Relaxed surfaces of Sr4Ga8Ge15 (R3)

Miller indices refer to the conventional cell with roughly a = 15.1 Å, c = 18.5 Å. A slab's termination, or an adsorbate's site, needn't be the most stable one. Unless it was free, the lattice is the bulk crystal's, which may come from another functional.

A (10-11) slab (16 Ga, 30 Ge and 8 Sr atoms), relaxed in r2SCAN+rVV10 with the first 21 atoms held:
54
Lattice="10.6781 0 0 0.0063 10.678 0 0 0 24.8816" pbc="T T F"
Ge 0.055 3.28 10.514
Ga 0.04 7.394 10.515
Sr 8.136 5.355 11.34
Sr 0.024 0.024 11.808
Ge 3.309 1.219 11.787
Ge 7.362 1.233 11.77
Ga 5.334 2.648 11.766
Ge 5.347 8.004 11.828
Ge 3.286 9.408 11.838
Ga 7.4 9.409 11.82
Sr 2.631 5.36 12.184
Ge 0.005 3.309 13.003
Ge 10.669 7.362 13.017
Ga 1.961 1.96 13.743
Ga 8.691 2.022 13.707
Ge 5.363 4.095 13.809
Ga 1.929 8.689 13.805
Ge 8.74 8.691 13.784
Ga 5.402 6.595 13.859
Sr 5.362 0.401 14.412
Ga 10.665 5.334 14.432
Ge 3.053 8.451 7.676
Ge 7.159 7.721 7.925
Ga 8.184 5.481 8.068
Ga 1.997 6.217 8.188
Ge 1.427 10.609 8.22
Ge 7.045 3.279 8.256
Ge 3.184 4.049 8.737
Ga 9.691 10.603 8.725
Ge 10.516 5.364 9.099
Sr 5.342 10.201 9.33
Ga 5.58 6.77 9.635
Ga 2.098 1.936 9.684
Ge 8.602 2.01 9.736
Ge 8.621 8.621 9.78
Ge 5.335 4.263 9.873
Ge 1.964 8.773 9.89
Ge 9.377 0.048 15.136
Ge 1.246 0.006 15.151
Ge 3.38 3.368 15.223
Ge 7.338 3.45 15.192
Ge 7.413 7.193 15.208
Ge 3.369 7.283 15.207
Ge 2.029 5.331 16.022
Ge 8.721 5.303 16.177
Sr 0.07 2.805 16.401
Sr 0.005 7.884 16.367
Ga 6.534 8.918 16.773
Ga 3.084 0.031 16.904
Sr 5.225 5.356 16.942
Ga 6.55 1.862 16.952
Ge 4.168 8.572 17.213
Ge 8.117 0.012 17.335
Ge 4.139 2.189 17.332

A (0001) slab (32 Ga, 60 Ge and 16 Sr atoms), relaxed in r2SCAN+rVV10 with the first 45 atoms held:
108
Lattice="15.0966 0 0 7.5483 13.074 0 0 0 28.4147" pbc="T T F"
Ge 2.804 1.52 12.259
Ge 12.378 1.669 12.259
Ge 14.293 3.247 12.303
Ge 7.462 9.885 12.259
Ge 20.234 10.755 12.303
Ge 10.762 12.146 12.303
Ga 13.199 5.444 12.616
Ga 18.879 8.708 12.616
Ga 13.212 11.995 12.616
Sr 17.028 5.782 12.862
Sr 11.59 8.51 12.862
Sr 16.671 11.856 12.862
Ge 6.667 1.153 12.973
Ge 10.765 5.197 12.973
Ge 5.213 6.724 12.973
Ge 4.76 2.712 13.068
Ge 10.368 2.767 13.068
Ge 7.517 7.596 13.068
Ga 16.041 2.169 13.751
Ga 8.955 11.171 13.751
Ga 20.294 12.808 13.751
Ge 15.097 8.716 13.869
Sr 7.548 4.358 14.227
Ge 0 0 14.546
Ge 14.201 6.511 14.647
Ge 17.454 9.044 14.647
Ge 13.634 10.594 14.647
Ga 7.479 1.124 15.314
Ga 10.383 5.915 15.314
Ga 4.783 6.035 15.314
Ge 9.829 1.961 15.377
Ge 4.331 3.581 15.377
Ge 8.484 7.532 15.377
Sr 3.449 0.276 15.552
Sr 13.133 2.849 15.552
Sr 6.063 9.949 15.552
Ge 16.978 3.305 15.752
Ge 9.469 9.792 15.752
Ge 18.842 13.051 15.752
Ga 15.942 5.516 16.142
Ge 12.329 7.136 16.133
Ge 17.849 7.109 16.133
Ga 11.902 9.584 16.142
Ga 17.445 11.049 16.142
Ge 15.112 11.903 16.133
Ge 0 0 8.102
Ge 2.454 0.368 8.284
Ge 13.551 1.941 8.284
Sr 15.097 8.716 8.348
Ge 6.64 10.765 8.284
Ge 17.671 6.603 8.735
Ge 11.98 7.542 8.735
Ge 15.639 12.002 8.735
Ga 15.505 5.525 9.505
Ga 12.129 9.958 9.505
Ga 17.656 10.665 9.505
Ga 11.943 0.836 9.888
Sr 5.362 0.851 9.902
Ga 2.301 2.313 9.888
Ge 15.073 3.138 9.908
Sr 11.678 4.218 9.902
Sr 5.604 8.005 9.902
Ga 8.401 9.925 9.888
Ge 10.278 11.526 9.908
Ge 19.939 11.484 9.908
Ge 9.486 0.509 10.099
Ge 3.246 4.605 10.099
Ge 9.913 7.96 10.099
Ge 7.548 4.358 10.397
Ge 13.657 6.874 10.602
Ge 17.412 8.39 10.602
Ge 14.221 10.884 10.602
Sr 0 0 11.167
Ga 8.397 2.233 11.524
Ga 5.283 4.686 11.524
Ga 8.965 6.155 11.524
Ga 15.097 8.716 11.469
Ge 6.087 2.548 16.827
Ge 9.846 3.997 16.827
Ge 6.712 6.529 16.827
Ge 0 0 16.951
Sr 15.097 8.716 17.08
Ga 7.548 4.358 17.728
Ga 12.809 0.256 17.774
Ga 1.365 1.854 17.774
Ga 8.471 10.965 17.774
Sr 9.542 0.805 18.343
Sr 3.474 4.408 18.343
Sr 9.629 7.861 18.343
Ga 5.335 0.906 18.491
Ga 11.644 4.168 18.491
Ge 14.959 5.504 18.49
Ge 12.659 6.431 18.515
Ge 18.294 7.748 18.515
Ga 5.665 8.001 18.491
Ge 17.947 10.202 18.49
Ge 12.384 10.441 18.49
Ge 14.336 11.97 18.515
Ge 14.658 3.124 18.857
Ge 20.158 11.132 18.857
Ge 10.473 11.892 18.857
Ge 3.128 1.139 19.483
Ge 12.547 2.139 19.483
Ge 6.971 9.796 19.483
Ga 16.275 7.091 19.929
Ga 13.1 8.508 19.929
Ga 15.915 10.549 19.929
Ge 15.097 8.716 21.329

A (0001) slab (32 Ga, 60 Ge and 16 Sr atoms), relaxed in r2SCAN+rVV10 with the first 45 atoms held:
108
Lattice="15.0966 0 0 7.5483 13.074 0 0 0 28.4147" pbc="T T F"
Ge 2.804 1.52 12.259
Ge 12.378 1.669 12.259
Ge 14.293 3.247 12.303
Ge 7.462 9.885 12.259
Ge 20.234 10.755 12.303
Ge 10.762 12.146 12.303
Ga 13.199 5.444 12.616
Ga 18.879 8.708 12.616
Ga 13.212 11.995 12.616
Sr 17.028 5.782 12.862
Sr 11.59 8.51 12.862
Sr 16.671 11.856 12.862
Ge 6.667 1.153 12.973
Ge 10.765 5.197 12.973
Ge 5.213 6.724 12.973
Ge 4.76 2.712 13.068
Ge 10.368 2.767 13.068
Ge 7.517 7.596 13.068
Ga 16.041 2.169 13.751
Ga 8.955 11.171 13.751
Ga 20.294 12.808 13.751
Ge 15.097 8.716 13.869
Sr 7.548 4.358 14.227
Ge 0 0 14.546
Ge 14.201 6.511 14.647
Ge 17.454 9.044 14.647
Ge 13.634 10.594 14.647
Ga 7.479 1.124 15.314
Ga 10.383 5.915 15.314
Ga 4.783 6.035 15.314
Ge 9.829 1.961 15.377
Ge 4.331 3.581 15.377
Ge 8.484 7.532 15.377
Sr 3.449 0.276 15.552
Sr 13.133 2.849 15.552
Sr 6.063 9.949 15.552
Ge 16.978 3.305 15.752
Ge 9.469 9.792 15.752
Ge 18.842 13.051 15.752
Ga 15.942 5.516 16.142
Ge 12.329 7.136 16.133
Ge 17.849 7.109 16.133
Ga 11.902 9.584 16.142
Ga 17.445 11.049 16.142
Ge 15.112 11.903 16.133
Ge 0 0 8.095
Ge 2.449 0.372 8.287
Ge 13.55 1.935 8.287
Sr 15.097 8.716 8.343
Ge 6.646 10.767 8.287
Ge 17.676 6.636 8.716
Ge 12.006 7.522 8.716
Ge 15.608 11.99 8.716
Ga 15.53 5.531 9.525
Ga 12.122 9.934 9.525
Ga 17.638 10.684 9.525
Sr 5.346 0.796 9.899
Ga 11.941 0.834 9.885
Ga 2.3 2.316 9.885
Ge 15.069 3.139 9.901
Sr 11.734 4.232 9.899
Sr 5.565 8.046 9.899
Ga 8.404 9.924 9.885
Ge 10.28 11.528 9.901
Ge 19.94 11.481 9.901
Ge 9.496 0.454 10.094
Ge 3.193 4.623 10.094
Ge 9.955 7.997 10.094
Ge 7.548 4.358 10.641
Ge 13.672 6.873 10.61
Ge 17.405 8.404 10.61
Ge 14.212 10.871 10.61
Sr 0 0 11.167
Ga 8.422 2.183 11.528
Ga 5.228 4.689 11.528
Ga 8.995 6.202 11.528
Ga 15.097 8.716 11.472
Ge 6.155 2.617 16.82
Ge 9.752 4.022 16.82
Ge 6.737 6.435 16.82
Ge 0 0 16.962
Sr 15.097 8.716 17.052
Ga 12.794 0.254 17.778
Ga 1.371 1.868 17.778
Ga 8.48 10.953 17.778
Ga 7.548 4.358 18.158
Sr 9.451 1.007 18.334
Sr 3.695 4.386 18.334
Sr 9.499 7.682 18.334
Ga 5.4 0.935 18.42
Ga 11.587 4.209 18.42
Ga 5.658 7.93 18.42
Ge 14.946 5.52 18.487
Ge 12.646 6.452 18.522
Ge 18.283 7.726 18.522
Ge 17.94 10.183 18.487
Ge 12.405 10.445 18.487
Ge 14.361 11.971 18.522
Ge 14.684 3.14 18.884
Ge 20.132 11.147 18.884
Ge 10.474 11.861 18.884
Ge 3.186 1.116 19.379
Ge 12.537 2.201 19.379
Ge 6.922 9.757 19.379
Ga 16.247 7.115 19.894
Ga 13.135 8.52 19.894
Ga 15.908 10.513 19.894
Ge 15.097 8.716 21.336

A (11-23) slab (48 Ga, 90 Ge and 24 Sr atoms), relaxed in r2SCAN+rVV10 with the first 68 atoms held:
162
Lattice="10.6781 0 0 -0.0063 23.8712 0 0 0 29.8946" pbc="T T F"
Ga 6.586 19.974 11.938
Ge 5.357 0.021 12.236
Ge 7.278 22.346 12.201
Ge 3.368 22.363 12.199
Sr 8.13 2.793 12.26
Sr 0.392 20.254 12.416
Sr 0.018 14.313 12.476
Sr 2.625 2.04 12.642
Sr 10.229 8.397 12.563
Ga 5.31 4.797 12.706
Ge 7.323 6.274 12.724
Ge 3.399 6.363 12.727
Ge 4.134 8.716 13.02
Ga 6.646 8.661 12.997
Ga 2.015 16.963 13.274
Ge 8.683 16.956 13.364
Ge 3.303 14.866 13.536
Ge 7.355 14.887 13.541
Ga 10.658 0.017 13.622
Ga 0.033 4.442 13.716
Ge 1.214 11.366 13.926
Ge 9.404 11.414 13.96
Sr 5.355 12.152 13.977
Ge 7.242 18.803 14.009
Ge 3.365 18.873 13.962
Ge 8.678 22.529 14.238
Ge 2.018 22.608 14.294
Ga 5.396 1.093 14.495
Ge 8.726 5.646 14.605
Ge 1.998 5.684 14.592
Ge 10.663 2.189 14.805
Ge 5.341 3.54 14.848
Ga 2.645 9.547 14.813
Ga 5.327 15.523 14.805
Ge 0.048 16.926 14.811
Sr 5.325 21.488 14.823
Ge 8.001 9.565 14.873
Ga 1.955 13.447 15.073
Ga 8.684 13.507 15.112
Ge 5.27 17.956 15.255
Ga 8.634 20.3 15.396
Ga 2.07 20.388 15.446
Ge 3.392 0.243 15.694
Ge 7.37 0.198 15.675
Sr 5.354 6.852 15.685
Ge 1.231 7.734 15.724
Ga 9.407 7.726 15.784
Ge -0.001 14.712 15.949
Ge 0.039 19.102 16.028
Ge 3.28 4.158 16.108
Ga 7.394 4.175 16.101
Ga 1.923 2.077 16.344
Ge 8.734 2.097 16.336
Ge 4.092 10.435 16.653
Ga 6.592 10.424 16.715
Ge 3.374 12.812 16.976
Ge 7.284 12.796 16.977
Ge 5.357 14.342 17.012
Sr 8.13 17.114 17.037
Sr 0.398 10.704 17.192
Sr 0.024 4.763 17.253
Sr 10.229 22.718 17.339
Sr 2.625 16.361 17.418
Ga 5.31 19.118 17.482
Ge 7.323 20.595 17.5
Ge 3.399 20.684 17.504
Ge 4.134 23.037 17.797
Ga 6.646 22.982 17.774
Ge 7.71 15.741 7.372
Ge 3.104 16.045 7.44
Ga 5.347 15.122 8.046
Sr 0.02 23.784 8.001
Sr 10.51 17.485 8.127
Ge 3.37 0.156 8.404
Ge 7.339 0.305 8.446
Ga 6.7 17.771 8.392
Ge 4.308 17.992 8.446
Ga 2.391 2.294 8.911
Ge 8.436 2.384 8.945
Ga 10.622 9.462 9.213
Ga 10.623 14.039 9.202
Ge 1.174 20.825 9.192
Ge 3.387 4.43 9.299
Ge 7.283 4.413 9.267
Sr 5.373 21.619 9.313
Ge 8.614 8.184 9.429
Ge 1.958 8.238 9.636
Ge 2.042 15.3 9.614
Ge 9.528 20.923 9.59
Ge 8.584 15.283 9.711
Ga 5.293 1.099 9.861
Ge 0.079 2.592 9.918
Ge 10.644 11.755 9.999
Ge 5.301 13.451 10.009
Ga 2.724 19.023 10
Ga 5.359 11.003 10.103
Ge 7.976 19.106 10.055
Sr 5.353 7.046 10.172
Ga 2.01 22.987 10.25
Ga 8.625 23.14 10.331
Ge 5.306 3.541 10.523
Ga 8.649 5.997 10.612
Ga 2.061 6.037 10.664
Ge 7.364 9.748 10.878
Ge 3.347 9.766 10.911
Ge 1.232 17.257 10.965
Ga 9.371 17.269 11.031
Ge 0.019 0.415 11.171
Ge 0.048 4.73 11.203
Ge 3.229 13.79 11.274
Ga 7.365 13.795 11.3
Ga 1.894 11.667 11.532
Ge 8.713 11.696 11.53
Sr 5.245 16.684 11.548
Ge 4.07 20.002 11.884
Ga 2.03 7.429 18.027
Ge 8.696 7.421 18.119
Ge 3.285 5.308 18.312
Ge 7.435 5.312 18.328
Ga 0.025 14.342 18.426
Sr 5.419 2.719 18.628
Ga 0.056 18.796 18.563
Ge 1.224 1.855 18.657
Ge 9.392 1.853 18.723
Ge 7.189 9.225 18.806
Ge 3.488 9.274 18.775
Ge 8.729 12.926 18.991
Ge 2.077 13.061 19.119
Ga 5.193 15.308 19.361
Ge 8.706 20.001 19.426
Ga 5.37 5.987 19.515
Sr 5.356 11.959 19.502
Ge 2.016 20.021 19.498
Ga 2.695 0.044 19.623
Ge 0.058 7.341 19.594
Ge 0.188 16.511 19.63
Ge 5.113 17.783 19.565
Ge 7.963 0.031 19.746
Ga 1.864 3.91 19.904
Ga 8.886 10.644 19.915
Ga 8.743 3.904 20.019
Ga 1.895 10.742 19.993
Ge 7.544 14.783 20.037
Sr 5.26 21.165 20.197
Ge 5.334 8.483 20.284
Ga 9.531 22.087 20.343
Ga 7.388 18.202 20.395
Ge 1.215 22.131 20.514
Ge 3.443 14.285 20.827
Ga 2.418 16.535 20.845
Ge 0.046 9.485 20.942
Ge 0.025 5.225 21.004
Ge 8.883 16.428 21.061
Ge 3.433 18.751 21.204
Sr 2.83 6.756 21.308
Sr 7.935 6.755 21.31
Ga 6.583 1.371 21.362
Ge 3.65 3.1 21.442
Ge 4.195 0.779 21.474
Sr 0.228 1.263 21.488
Ge 5.37 4.755 21.84
Ge 7.499 3.461 22.159

A (11-23) slab (48 Ga, 90 Ge and 24 Sr atoms), relaxed in r2SCAN+rVV10 with the first 68 atoms held:
162
Lattice="10.6781 0 0 -0.0063 23.8712 0 0 0 29.8946" pbc="T T F"
Ga 6.586 19.974 11.938
Ge 5.357 0.021 12.236
Ge 7.278 22.346 12.201
Ge 3.368 22.363 12.199
Sr 8.13 2.793 12.26
Sr 0.392 20.254 12.416
Sr 0.018 14.313 12.476
Sr 2.625 2.04 12.642
Sr 10.229 8.397 12.563
Ga 5.31 4.797 12.706
Ge 7.323 6.274 12.724
Ge 3.399 6.363 12.727
Ge 4.134 8.716 13.02
Ga 6.646 8.661 12.997
Ga 2.015 16.963 13.274
Ge 8.683 16.956 13.364
Ge 3.303 14.866 13.536
Ge 7.355 14.887 13.541
Ga 10.658 0.017 13.622
Ga 0.033 4.442 13.716
Ge 1.214 11.366 13.926
Ge 9.404 11.414 13.96
Sr 5.355 12.152 13.977
Ge 7.242 18.803 14.009
Ge 3.365 18.873 13.962
Ge 8.678 22.529 14.238
Ge 2.018 22.608 14.294
Ga 5.396 1.093 14.495
Ge 8.726 5.646 14.605
Ge 1.998 5.684 14.592
Ge 10.663 2.189 14.805
Ge 5.341 3.54 14.848
Ga 2.645 9.547 14.813
Ga 5.327 15.523 14.805
Ge 0.048 16.926 14.811
Sr 5.325 21.488 14.823
Ge 8.001 9.565 14.873
Ga 1.955 13.447 15.073
Ga 8.684 13.507 15.112
Ge 5.27 17.956 15.255
Ga 8.634 20.3 15.396
Ga 2.07 20.388 15.446
Ge 3.392 0.243 15.694
Ge 7.37 0.198 15.675
Sr 5.354 6.852 15.685
Ge 1.231 7.734 15.724
Ga 9.407 7.726 15.784
Ge -0.001 14.712 15.949
Ge 0.039 19.102 16.028
Ge 3.28 4.158 16.108
Ga 7.394 4.175 16.101
Ga 1.923 2.077 16.344
Ge 8.734 2.097 16.336
Ge 4.092 10.435 16.653
Ga 6.592 10.424 16.715
Ge 3.374 12.812 16.976
Ge 7.284 12.796 16.977
Ge 5.357 14.342 17.012
Sr 8.13 17.114 17.037
Sr 0.398 10.704 17.192
Sr 0.024 4.763 17.253
Sr 10.229 22.718 17.339
Sr 2.625 16.361 17.418
Ga 5.31 19.118 17.482
Ge 7.323 20.595 17.5
Ge 3.399 20.684 17.504
Ge 4.134 23.037 17.797
Ga 6.646 22.982 17.774
Ge 7.719 15.74 7.376
Ge 3.129 16.048 7.451
Ga 5.363 15.098 8.039
Sr 0.014 23.776 7.997
Sr 10.515 17.496 8.131
Ge 3.373 0.145 8.392
Ge 7.334 0.297 8.441
Ga 6.705 17.76 8.407
Ge 4.313 18.024 8.416
Ga 2.363 2.268 8.903
Ge 8.422 2.38 8.945
Ge 7.281 4.424 9.248
Ga 10.622 9.44 9.239
Ga 10.633 14.029 9.203
Ge 1.178 20.821 9.186
Sr 5.365 21.595 9.299
Ge 3.343 4.388 9.388
Ge 8.591 8.179 9.399
Ge 1.993 8.244 9.578
Ge 2.048 15.302 9.615
Ge 9.533 20.92 9.587
Ge 8.595 15.282 9.714
Ga 5.291 1.095 9.861
Ge 0.064 2.584 9.923
Ge 10.645 11.746 10.004
Ge 5.306 13.43 10.006
Ga 2.734 19.024 9.995
Ga 5.361 10.983 10.113
Ge 7.979 19.105 10.058
Sr 5.346 7.061 10.167
Ga 2.011 22.985 10.247
Ga 8.621 23.137 10.328
Ge 5.319 3.534 10.524
Ga 8.645 6.003 10.608
Ga 2.044 6.075 10.671
Ge 7.376 9.743 10.877
Ge 3.338 9.769 10.913
Ge 1.238 17.259 10.962
Ga 9.376 17.27 11.034
Ge 0.016 0.407 11.171
Ge 0.046 4.728 11.202
Ge 3.236 13.788 11.274
Ga 7.364 13.796 11.3
Ga 1.897 11.67 11.535
Ge 8.713 11.698 11.532
Sr 5.223 16.676 11.53
Ge 4.072 20.004 11.886
Ga 2.027 7.431 18.028
Ge 8.694 7.422 18.118
Ge 3.282 5.31 18.313
Ge 7.434 5.314 18.327
Ga 0.03 14.337 18.422
Sr 5.422 2.721 18.628
Ga 0.055 18.785 18.559
Ge 1.222 1.856 18.657
Ge 9.391 1.853 18.726
Ge 7.192 9.23 18.807
Ge 3.488 9.277 18.776
Ge 8.725 12.933 18.99
Ge 2.08 13.068 19.117
Ga 5.182 15.298 19.372
Ge 8.699 19.984 19.427
Ga 5.367 5.996 19.512
Sr 5.354 11.967 19.514
Ge 2.018 20.004 19.495
Ga 2.698 0.043 19.622
Ge 0.053 7.348 19.592
Ge 0.196 16.504 19.616
Ge 5.098 17.78 19.563
Ge 7.967 0.023 19.747
Ga 1.858 3.911 19.908
Ga 8.884 10.656 19.915
Ga 8.747 3.908 20.015
Ga 1.893 10.751 19.987
Ge 7.537 14.795 20.032
Sr 5.256 21.143 20.198
Ge 5.336 8.488 20.284
Ga 7.379 18.179 20.388
Ga 9.516 22.068 20.356
Ge 1.202 22.123 20.465
Ge 0.044 9.492 20.938
Ge 3.455 14.248 20.868
Ga 2.423 16.505 20.851
Ge 0.022 5.23 21.005
Ge 8.889 16.424 21.056
Ge 3.425 18.738 21.215
Sr 2.82 6.778 21.298
Sr 7.932 6.761 21.306
Ga 6.57 1.343 21.357
Ge 3.644 3.091 21.436
Ge 4.179 0.765 21.494
Sr 0.231 1.232 21.485
Ge 5.356 4.754 21.827
Ge 7.47 3.447 22.126

A (02-21) slab (32 Ga, 60 Ge and 16 Sr atoms), relaxed in r2SCAN+rVV10 with the first 45 atoms held:
108
Lattice="15.1055 0 0 -7.5617 13.0766 0 0 0 28.3398" pbc="T T F"
Ge 10.362 2.736 12.231
Ge 4.781 2.778 12.22
Ga 10.81 5.192 12.217
Ge 7.547 7.556 12.195
Ge 5.218 6.738 12.29
Sr 1.979 12.306 12.306
Ge 6.657 1.164 12.359
Sr 2.137 5.252 12.382
Ga 3.752 8.741 12.619
Ga -1.917 11.996 12.606
Ge -1.864 5.466 12.655
Sr -3.486 8.907 12.819
Ga 2.788 1.585 12.96
Ge 12.346 1.592 13.04
Ga -0.875 3.214 13.024
Ge 5.189 10.722 12.971
Ge -4.36 12.222 12.961
Ga 7.498 9.83 13.074
Ga 5.282 4.691 13.726
Ge 9.066 6.267 13.671
Ga 8.461 2.21 13.761
Ge -0.021 8.709 13.864
Sr -7.528 13.057 14.18
Ge 7.617 4.419 14.476
Ge 2.315 8.306 14.586
Ge -0.873 10.906 14.604
Ga -1.426 6.825 14.673
Ga 11.886 0.793 15.349
Ge 2.357 2.354 15.295
Ge 0.006 3.215 15.346
Ge 4.764 11.425 15.294
Ga -4.789 11.477 15.296
Ge 8.41 9.879 15.373
Sr 11.025 4.069 15.513
Ge 9.441 1.05 15.727
Ge 3.808 4.345 15.681
Ga 9.408 7.635 15.705
Sr 5.65 0.789 15.974
Sr 5.434 7.846 16.044
Ga 2.313 6.289 16.085
Ge -3.229 7.856 16.065
Ge 2.781 10.248 16.06
Ge -2.782 10.319 16.115
Ga 0.922 11.87 16.054
Ge -0.021 5.489 16.2
Ge 7.562 4.554 7.881
Ge 6.618 6.816 8.253
Sr -0.111 8.694 8.324
Ge 9.73 3.977 8.624
Ga 6.287 2.65 8.662
Ge -2.648 6.888 8.718
Ge -0.284 11.891 8.736
Ge 0.709 5.487 9.06
Ge 2.136 11.232 9.327
Ga 2.668 6.887 9.42
Ge 3.808 12.903 9.523
Ga -3.264 9.187 9.554
Ge -5.553 9.799 9.664
Ga 1.825 3.494 9.792
Ge 10.436 6.011 9.848
Ga 8.47 7.532 9.83
Ga 9.872 1.805 9.88
Ge 4.303 3.472 9.873
Ge 4.869 5.936 9.855
Ge 7.528 0.961 9.961
Sr 12.832 3.588 10.007
Sr 6.023 9.734 9.981
Sr -3.879 13 9.98
Ge -7.446 13.059 10.347
Ge 2.385 9.089 10.521
Ge -0.95 6.595 10.606
Ge -1.455 10.607 10.575
Sr 7.575 4.534 11.224
Ga 0.064 8.793 11.438
Ge 0.802 2.095 11.528
Ga 5.385 12.763 11.477
Ge -6.169 11.238 11.571
Ge 2.351 0.357 16.82
Ge 13.643 1.826 16.813
Ge 7.59 4.42 16.923
Ge 6.669 10.841 16.868
Sr 0.164 8.854 17.186
Ga -7.545 13.065 17.448
Ge 8.905 2.475 17.749
Ga 5.29 4.159 17.765
Ge 8.328 6.612 17.754
Sr -5.362 9.523 18.249
Ga 12.822 3.473 18.412
Sr 2.185 3.856 18.393
Ge 2.935 7.08 18.394
Ge -0.021 11.885 18.438
Ge -0.869 5.487 18.544
Ge -2.791 7.081 18.457
Ga 3.302 9.525 18.454
Ge -2.371 11.032 18.478
Sr 3.514 12.797 18.493
Ga 4.027 0.149 18.634
Ga 10.334 5.642 18.811
Ga 7.169 1.18 18.963
Ge 5.762 9.996 19.036
Ga 6.287 7.559 19.054
Ge 5.03 2.178 19.356
Ge 10.621 3.287 19.369
Ge 4.686 5.785 19.599
Ga 0.839 6.982 19.729
Ga -1.853 8.972 19.769
Ge 1.618 10.747 20.001
Ge 0.213 8.934 20.994

A (2-1-13) slab (48 Ga, 90 Ge and 24 Sr atoms), relaxed in r2SCAN+rVV10 with the first 66 atoms held:
162
Lattice="10.6781 0 0 0.0063 23.8712 0 0 0 29.6886" pbc="T T F"
Ge 2.004 3.926 12.034
Ga 0.04 2.407 12.079
Ge 8.733 3.904 12.067
Sr 5.36 5.517 12.207
Sr 5.338 11.934 12.285
Sr 5.368 18.281 12.436
Ga 1.968 19.974 12.535
Ga 8.697 20.046 12.53
Ge 0.011 21.512 12.476
Sr 2.637 23.713 12.661
Ge 1.227 17.621 12.867
Ge 9.416 17.68 12.865
Ge 3.377 9.326 13.166
Ge 7.255 9.298 13.246
Ga 2.082 11.429 13.443
Ge 5.347 2.366 13.526
Ga 8.647 11.328 13.456
Ge 5.37 21.854 13.549
Sr 10.242 14.429 13.559
Ga 6.659 14.9 13.748
Ge 4.147 14.958 13.733
Ga 2.027 7.385 13.763
Ge 8.696 7.434 13.838
Ga 7.4 3.626 14.147
Ge 3.286 3.617 14.163
Ge 10.669 1.259 14.302
Ge 3.387 20.609 14.438
Ge 7.297 20.597 14.449
Ga 5.402 0.196 14.712
Sr 0.03 4.787 14.715
Ge 0.052 10.749 14.681
Ga 2.657 16.699 14.668
Ge 8.014 16.75 14.706
Ga 10.671 22.683 14.66
Ge 5.282 9.369 14.751
Ge 3.412 12.9 14.912
Ge 0.061 8.278 15.014
Ge 7.336 12.827 14.962
Ge 3.315 5.865 15.23
Ge 7.368 5.886 15.222
Ga 1.929 2.094 15.601
Ge 8.74 2.104 15.582
Ge 4.104 18.514 15.607
Ga 6.605 18.542 15.663
Ga 5.323 11.635 15.834
Ga 5.34 7.153 15.851
Sr 0.411 19.053 15.877
Ge 8.696 21.966 15.968
Ge 2.037 22.062 15.966
Ge 3.399 0.237 16.181
Ge 7.377 0.189 16.193
Ge 1.244 15.796 16.485
Ga 9.42 15.826 16.538
Sr 8.142 9.765 16.681
Ge 2.01 13.476 16.81
Ge 8.739 13.454 16.843
Ga 0.046 11.957 16.855
Sr 5.366 15.067 16.984
Sr 5.344 21.484 17.061
Sr 5.368 3.96 17.212
Ga 1.968 5.653 17.312
Ga 8.697 5.725 17.307
Ge 0.011 7.191 17.253
Sr 2.637 9.392 17.438
Ge 1.227 3.3 17.644
Ge 9.416 3.359 17.642
Ge 0.093 12.42 7.287
Ge 3.776 23.531 7.869
Ga 1.525 10.554 8.021
Ga 9.133 10.829 8.059
Ge 1.261 8.138 8.266
Sr 2.577 14.142 8.319
Ge 9.619 8.416 8.356
Ge 8.837 21.357 8.705
Ge 4.207 5.393 8.816
Ge 5.301 12.321 8.796
Ge 5.346 16.703 8.751
Ge 7.564 23.404 8.895
Ga 2.582 1.452 9.001
Ga 8.795 1.58 9.185
Ga 6.573 5.451 9.228
Ga 2.371 21.998 9.181
Ge 10.637 15.682 9.27
Sr 10.607 4.681 9.375
Ge 7.215 11.066 9.626
Ge 3.373 11.013 9.67
Ga 7.217 17.898 9.651
Ga 10.605 13.127 9.785
Ge 3.493 17.772 9.767
Ga 2.789 7.084 9.892
Ge 8.145 7.225 9.886
Ge 5.312 23.627 9.902
Ge 0.354 1.082 10.022
Ga 5.403 14.526 9.953
Sr 0.074 19.028 10.043
Ge 7.368 3.305 10.12
Ge 3.468 3.441 10.095
Ge 0.032 22.488 10.155
Ge 7.403 20.21 10.433
Ge 3.312 20.087 10.458
Ge 4.138 8.94 10.837
Ga 6.619 8.963 10.825
Ga 1.784 16.327 10.849
Ge 8.841 16.381 10.776
Ga 5.362 2.047 10.996
Ga 5.32 21.443 11.044
Ge 8.67 12.412 11.168
Ge 1.953 12.475 11.196
Sr 0.265 9.444 11.446
Ge 3.348 14.527 11.445
Ge 7.39 14.527 11.42
Ge 1.28 6.26 11.735
Ga 9.429 6.28 11.796
Sr 8.086 23.63 12.434
Sr 0.095 0.11 17.928
Ge 3.383 18.84 17.966
Ge 7.278 18.828 18.013
Ga 8.648 20.913 18.184
Ga 2.13 20.973 18.218
Ge 5.34 7.527 18.323
Ge 5.352 11.875 18.295
Ge 4.101 0.596 18.516
Ga 6.654 0.583 18.501
Ga 1.929 16.967 18.683
Ge 8.786 17.006 18.693
Ge 3.299 13.248 18.889
Ga 7.447 13.185 18.871
Ge 0.041 10.791 19.094
Ge 7.308 6.266 19.242
Ge 3.358 6.26 19.272
Ge 0.067 20.379 19.34
Sr 10.654 14.402 19.417
Ga 2.582 2.329 19.51
Ge 5.312 18.816 19.537
Ge 8.084 2.354 19.561
Ga 0.013 8.322 19.558
Ga 5.254 9.736 19.56
Ge 7.389 22.419 19.797
Ge 3.273 22.473 19.824
Ga 2.181 11.432 20.097
Ge 7.404 15.409 20.109
Ga 5.208 16.416 20.101
Ge 0.05 17.909 20.105
Ga 6.477 4.114 20.154
Ge 8.684 11.53 20.225
Sr 0.33 4.923 20.307
Ge 3.04 15.317 20.339
Ga 5.298 21.175 20.282
Ge 4.097 4.136 20.445
Ge 7.585 9.456 20.425
Ge 8.722 7.394 21.004
Ge 2.036 7.575 20.993
Ga 9.421 0.87 21.058
Ge 1.106 1.213 21.149
Sr 8.24 19.562 21.055
Ge 3.369 9.691 21.198
Sr 5.364 13.161 21.207
Ga 0.092 22.145 21.285
Sr 5.345 0.605 21.426
Sr 5.295 7.143 21.576
Ge 8.353 22.767 22.123
Ge 2.297 23.078 22.096
